Computed properties of Zr2PSeS (P2/m)

This crystal was modelled from Zr2PS2 (R-3m; itself a constructed crystal) by replacing 50% of the S by Se in an ordered pattern.

r2SCAN+D3(BJ): meta-GGA DFT (our DFT code), gave the structure
HSE06+D3(BJ): hybrid DFT (our DFT code), relaxed for itself
rVV10: plane-wave DFT (our DFT code), relaxed for itself
optPBE-vdW: plane-wave DFT (VASP), relaxed for itself

Computing times, on virtual CPUs of a shared AMD EPYC server
Method | k-points | One run
r2SCAN+D3(BJ) (our DFT code) | 8×5×4 | 1.7 min on 1 CPU
r2SCAN+D3(BJ) (VASP) | 8×5×4 | not given
rVV10 (our DFT code) | 8×5×4 | 63 s on 1 CPU
optPBE-vdW (VASP) | 8×5×4 | not given
r2SCAN (VASP) | 8×5×4 | not given
HSE03+SOC (our DFT code) | 8×5×4 | 3.3 min on 16 CPUs
HSE06+D3(BJ) (our DFT code) | 8×5×4 | 60 s on 6 CPUs
One run is the wall time to compute the 10-atom cell from scratch, at fixed geometry with those k-points, plus any analysis of its bands, orbitals and charges, which differs between methods.

The formation energy's elemental references include orthorhombic P and the S8 molecule. HSE06+D3(BJ) (our DFT code): In tests on layered crystals, this functional made a layer's own lattice about 1% too small, and put the layers about 3% too close. HSE06+D3(BJ) tends to make a metal's bands too wide and its moments too large, so a GGA is often nearer to measurement. optPBE-vdW is a nonlocal van der Waals functional whose exchange was fitted to molecular dimers. The density of states is a broadened average over interpolated bands, and can be 20% or more from the value at the Fermi level itself.

The crystal is monoclinic (P2/m). Its primitive cell in fractional coordinates:
a, b, c = 3.702, 6.406, 9.326 Å; α, β, γ = 102.66°, 90°, 90°
P 0 0 0
P 0.5 0.5 0
Se 0 0.7764 0.3467
Se 0 0.2236 0.6533
S 0.5 0.2724 0.3277
S 0.5 0.7276 0.6723
Zr 0.5 0.1094 0.8309
Zr 0 0.6153 0.8296
Zr 0.5 0.8906 0.1691
Zr 0 0.3847 0.1704

Property | r2SCAN+D3(BJ) | HSE06+D3(BJ) | rVV10 | optPBE-vdW
Formation energy (eV/atom) | −1.659 | −1.661 | −1.432 | −1.499
Volume per atom (Å³) | 21.58 | 20.30 | 22.14 | 22.40
Bulk modulus (GPa) | n/a | 64 | 51 | 42
Density of states within 0.4 eV of E_F (states/eV per atom) | 0.31 | 0.25 | 0.34 | 0.33
Shear modulus (GPa) | n/a | 43 | 30 | 26

It has no band gap in r2SCAN+D3(BJ), and the states at the Fermi level are mainly Zr d. It has none in HSE03+SOC or HSE06+D3(BJ) either.

At 0 K, r2SCAN+D3(BJ) finds no imaginary vibration at the zone centre.